Relaxed structures: P212121 Rb2S5(001) on F-43m ZnSe(110)

3 cells of Rb2S5(001) on 6 of ZnSe(110), with [010] along [1-1-2]; the film is strained by +1.4% and −0.6% in the plane and −0.2% along its normal. The learned potential PET-MAD placed the film on the substrate, for up to three pairs of terminations. DFT then relaxed up to 6 Å on each side of the interface, with the rest of the substrate held and the rest of the film rigid, and the same atoms of each slab alone.

The interface (36 Rb, 90 S, 60 Se and 60 Zn atoms), relaxed in r2SCAN+rVV10:
246
Lattice="3.9914 5.6447 0 -15.9657 11.2894 0 0 0 60.48" pbc="T T F"
Se -3.995 4.356 7.721
Se -0.003 4.356 7.721
Se -11.977 10.001 7.721
Se -7.986 10.001 7.721
Se -3.995 10.001 7.721
Se -11.977 15.646 7.721
Zn -2 3.236 8.353
Zn 1.991 3.236 8.353
Zn -9.983 8.88 8.353
Zn -5.992 8.88 8.353
Zn -2 8.88 8.353
Zn -9.983 14.525 8.353
Zn -3.991 5.633 9.79
Zn 0.001 5.633 9.79
Zn -11.973 11.277 9.79
Zn -7.982 11.277 9.79
Zn -3.991 11.277 9.79
Zn -11.973 16.922 9.79
Se -5.988 7.052 9.891
Se -1.996 7.052 9.891
Se 1.995 7.052 9.891
Se -13.971 12.697 9.891
Se -9.979 12.697 9.891
Se -5.988 12.697 9.891
Se -3.991 4.252 11.846
Se 0 4.252 11.846
Se -11.974 9.897 11.846
Se -7.982 9.897 11.846
Se -3.991 9.897 11.846
Se -11.974 15.541 11.846
Zn -1.994 2.833 11.889
Zn 1.997 2.833 11.889
Zn -9.977 8.478 11.889
Zn -5.986 8.478 11.889
Zn -1.994 8.478 11.889
Zn -9.977 14.122 11.889
Zn 0 0 13.859
Se -1.996 1.411 13.859
Zn -7.983 5.645 13.859
Zn -3.991 5.645 13.859
Zn 0 5.645 13.859
Se -9.979 7.056 13.859
Se -5.987 7.056 13.859
Se -1.996 7.056 13.859
Zn -11.974 11.289 13.859
Zn -7.983 11.289 13.859
Se -13.97 12.701 13.859
Se -9.979 12.701 13.859
Zn -1.996 2.822 15.855
Zn 1.996 2.822 15.855
Se -3.991 4.234 15.855
Se 0 4.233 15.855
Zn -9.979 8.467 15.855
Zn -5.987 8.467 15.855
Zn -1.996 8.467 15.855
Se -11.974 9.878 15.855
Se -7.983 9.878 15.855
Se -3.991 9.878 15.855
Zn -9.979 14.112 15.855
Se -11.974 15.523 15.855
Zn 0 0 17.851
Se -1.996 1.411 17.851
Zn -7.983 5.645 17.851
Zn -3.991 5.645 17.851
Zn 0 5.645 17.851
Se -9.979 7.056 17.851
Se -5.987 7.056 17.851
Se -1.996 7.056 17.851
Zn -11.974 11.289 17.851
Zn -7.983 11.289 17.851
Se -13.97 12.701 17.851
Se -9.979 12.701 17.851
Zn -1.996 2.822 19.846
Zn 1.996 2.822 19.846
Se -3.991 4.234 19.846
Se 0 4.233 19.846
Zn -9.979 8.467 19.846
Zn -5.987 8.467 19.846
Zn -1.996 8.467 19.846
Se -11.974 9.878 19.846
Se -7.983 9.878 19.846
Se -3.991 9.878 19.846
Zn -9.979 14.112 19.846
Se -11.974 15.523 19.846
Zn -0.011 0.009 21.808
Zn 0.019 5.647 21.847
Zn -8 5.66 21.817
Zn -3.984 5.679 21.804
Se -1.974 7.075 21.832
Zn -11.991 11.29 21.819
Se -9.976 12.667 21.808
Se -5.999 12.708 21.85
Se -1.99 1.446 21.871
Se -5.993 7.072 21.869
Zn -7.973 11.25 21.889
Se -13.987 12.717 21.861
Se -11.986 15.442 23.748
Se -3.945 4.28 23.818
Zn -1.963 8.518 23.812
Se -11.992 9.816 23.773
Se -4.018 9.855 23.799
Zn -9.965 14.019 23.841
Zn -1.96 2.836 23.915
Zn 1.947 2.803 23.922
Se 0.009 4.294 23.9
Zn -9.97 8.427 23.904
Zn -6.034 8.428 23.944
Se -7.992 9.872 23.922
Zn -0.011 0.329 25.243
Zn -3.944 6.132 25.343
Zn -12.026 11.632 25.306
Zn -8.008 5.996 25.386
Zn 0.018 6.03 25.606
Se -10.01 7.124 25.928
Se -1.97 7.317 25.888
Zn -8.031 11.342 25.904
Se -14.012 12.746 25.95
Se -10.032 12.742 25.855
Se -1.92 1.552 25.976
Se -5.994 7.108 26.022
S -8.343 10.811 28.227
S -5.121 9.769 28.281
S -0.193 5.446 28.499
S -10.166 14.521 28.468
Rb -5.397 4.104 28.558
S -7.045 9.338 28.881
Rb 0.144 0.93 28.957
Rb -10.702 8.298 29.001
S -11.907 13.554 29.044
S 2.486 3.57 29.095
S -3.306 6.836 29.081
S -2.099 5.221 29.353
S 0.752 7.096 29.399
S -4.325 11.253 29.505
S -13.466 9.952 30.123
S 1.564 6.654 31.228
S -3.673 10.406 31.26
Rb -5.569 7.457 31.513
Rb -0.205 3.757 31.624
Rb -10.864 11.442 31.58
S -8.909 14.261 31.581
Rb -1.584 7.528 31.981
Rb -6.811 11.297 32.005
Rb -12.179 15.134 32.102
S -8.986 8.658 32.222
S -14.32 12.362 32.25
S -3.65 4.789 32.279
S 0.604 1.45 33.97
S -4.718 5.213 33.97
S -10.04 8.976 33.97
S 1.526 4.66 34.471
S -0.406 5.342 34.542
S -3.796 8.423 34.471
S -5.728 9.105 34.542
S -9.117 12.186 34.471
S -11.05 12.868 34.542
Rb -2.568 2.654 34.67
Rb -7.889 6.417 34.67
Rb -13.211 10.18 34.67
S 1.637 2.728 35.241
S -3.684 6.491 35.241
S -9.006 10.254 35.241
S -1.059 8.929 37.176
S -6.381 12.692 37.176
S -11.703 16.455 37.176
Rb 0.207 4.906 37.717
Rb -5.115 8.669 37.717
Rb -10.436 12.432 37.717
S -1.901 2.154 37.834
S -7.223 5.917 37.834
S -12.545 9.68 37.834
S -3.163 3.757 37.947
S -8.485 7.52 37.947
S -13.807 11.283 37.947
S -1.976 7.527 38.397
S -7.298 11.29 38.397
S -12.62 15.053 38.397
S 2.621 4.609 40.117
S -2.701 8.372 40.117
S -8.023 12.135 40.117
Rb 0.566 1.858 40.306
Rb -4.756 5.621 40.306
Rb -10.078 9.384 40.306
Rb 0.537 7.47 40.809
Rb -4.785 11.233 40.809
Rb -10.107 14.996 40.809
S -1.371 4.569 41.016
S -6.693 8.332 41.016
S -12.015 12.095 41.016
S -0.283 4.189 42.711
S -5.604 7.953 42.711
S -10.926 11.716 42.711
S -1.19 0.977 43.193
S -6.512 4.74 43.193
S -11.834 8.504 43.193
S -4.578 4.067 43.271
S -9.9 7.83 43.271
S -15.222 11.594 43.271
Rb -2.426 6.761 43.406
Rb -7.748 10.524 43.406
Rb -13.07 14.288 43.406
S -1.315 2.903 43.976
S -6.637 6.666 43.976
S -11.959 10.429 43.976
S 0.058 6.128 45.9
S -5.263 9.891 45.9
S -10.585 13.654 45.9
Rb 0.115 0.733 46.45
Rb -5.207 4.496 46.45
Rb -10.528 8.259 46.45
S 2.225 3.479 46.567
S -3.097 7.242 46.567
S -8.419 11.005 46.567
S -1.821 5.646 46.677
S -7.143 9.409 46.677
S -12.465 13.173 46.677
S 0.973 7.529 47.13
S -4.348 11.292 47.13
S -9.67 15.055 47.13
S 1.68 6.691 48.861
S -3.641 10.454 48.861
S -8.963 14.217 48.861
Rb -0.218 3.809 49.043
Rb -5.54 7.572 49.043
Rb -10.861 11.336 49.043
Rb -1.558 7.578 49.555
Rb -6.879 11.342 49.555
Rb -12.201 15.105 49.555
S -3.623 4.796 49.692
S -8.945 8.559 49.692
S -14.267 12.323 49.692
S 0.505 1.303 51.327
S -4.817 5.067 51.327
S -10.139 8.83 51.327
S 1.433 4.532 51.991
S -3.889 8.295 51.991
S -9.21 12.058 51.991
S -0.403 5.414 52.121
S -5.725 9.178 52.121
S -11.046 12.941 52.121
Rb -2.481 2.719 52.166
Rb -7.803 6.482 52.166
Rb -13.125 10.245 52.166
S 1.396 2.6 52.729
S -3.926 6.363 52.729
S -9.248 10.126 52.729

The strained slab of P212121 Rb2S5(001) alone (36 Rb and 90 S atoms), relaxed in r2SCAN+rVV10:
126
Lattice="3.9914 5.6447 0 -15.9657 11.2894 0 0 0 38.4" pbc="T T F"
S -10.465 13.956 7.044
S -0.032 6.058 7.105
S -5.219 10.095 7.065
Rb 0.106 0.693 7.604
Rb -5.253 4.436 7.638
Rb -10.56 8.227 7.635
S 2.255 3.451 7.665
S -3.169 7.228 7.686
S -8.425 11.011 7.687
S -7.045 9.505 7.825
S -12.273 13.284 7.773
S -1.879 5.66 7.94
S 0.957 7.492 8.267
S -13.573 9.6 8.444
S -4.298 11.422 8.403
S 1.694 6.705 10.014
S -3.632 10.462 10.087
S -8.946 14.228 10.105
Rb -0.193 3.807 10.206
Rb -5.545 7.568 10.214
Rb -10.856 11.334 10.216
Rb -1.538 7.574 10.718
Rb -6.861 11.329 10.723
Rb -12.185 15.089 10.711
S -3.65 4.846 10.904
S -8.979 8.604 10.9
S -14.307 12.361 10.898
S 0.606 1.443 12.62
S -4.716 5.206 12.62
S -10.038 8.969 12.62
S 1.529 4.653 13.121
S -3.793 8.416 13.121
S -9.115 12.179 13.121
S -0.404 5.335 13.192
S -5.726 9.098 13.192
S -11.048 12.861 13.192
Rb -2.565 2.647 13.32
Rb -7.887 6.41 13.32
Rb -13.209 10.173 13.32
S 1.64 2.721 13.891
S -3.682 6.484 13.891
S -9.004 10.247 13.891
S -1.057 8.922 15.825
S -6.379 12.685 15.825
S -11.701 16.448 15.825
Rb 0.21 4.899 16.367
Rb -5.112 8.662 16.367
Rb -10.434 12.425 16.367
S -1.899 2.146 16.484
S -7.22 5.909 16.484
S -12.542 9.673 16.484
S -3.161 3.75 16.597
S -8.483 7.513 16.597
S -13.805 11.276 16.597
S -1.974 7.52 17.047
S -7.296 11.283 17.047
S -12.617 15.046 17.047
S 2.623 4.601 18.767
S -2.698 8.365 18.767
S -8.02 12.128 18.767
Rb 0.568 1.85 18.956
Rb -4.754 5.614 18.956
Rb -10.075 9.377 18.956
Rb 0.539 7.463 19.459
Rb -4.783 11.226 19.459
Rb -10.105 14.989 19.459
S -1.369 4.562 19.666
S -6.691 8.325 19.666
S -12.013 12.088 19.666
S -0.28 4.182 21.361
S -5.602 7.946 21.361
S -10.924 11.709 21.361
S -1.188 0.97 21.843
S -6.51 4.733 21.843
S -11.832 8.496 21.843
S -4.575 4.06 21.921
S -9.897 7.823 21.921
S -15.219 11.586 21.921
Rb -2.424 6.754 22.056
Rb -7.746 10.517 22.056
Rb -13.068 14.281 22.056
S -1.313 2.896 22.626
S -6.635 6.659 22.626
S -11.957 10.422 22.626
S 0.061 6.121 24.549
S -5.261 9.884 24.549
S -10.583 13.647 24.549
Rb 0.118 0.726 25.1
Rb -5.204 4.489 25.1
Rb -10.526 8.252 25.1
S 2.227 3.472 25.217
S -3.095 7.235 25.217
S -8.417 10.998 25.217
S -1.818 5.639 25.327
S -7.14 9.402 25.327
S -12.462 13.165 25.327
S 0.976 7.521 25.779
S -4.346 11.284 25.779
S -9.668 15.048 25.779
S 1.683 6.684 27.511
S -3.639 10.447 27.511
S -8.961 14.21 27.511
Rb -0.215 3.802 27.692
Rb -5.537 7.565 27.692
Rb -10.859 11.329 27.692
Rb -1.555 7.571 28.205
Rb -6.877 11.335 28.205
Rb -12.199 15.098 28.205
S -3.621 4.789 28.341
S -8.943 8.552 28.341
S -14.264 12.316 28.341
S 0.507 1.296 29.977
S -4.815 5.059 29.977
S -10.136 8.823 29.977
S 1.436 4.524 30.641
S -3.886 8.288 30.641
S -9.208 12.051 30.641
Rb -2.479 2.712 30.816
S -0.4 5.407 30.77
Rb -7.801 6.475 30.816
S -5.722 9.171 30.77
Rb -13.122 10.238 30.816
S -11.044 12.934 30.77
S 1.399 2.593 31.379
S -3.923 6.356 31.379
S -9.245 10.119 31.379
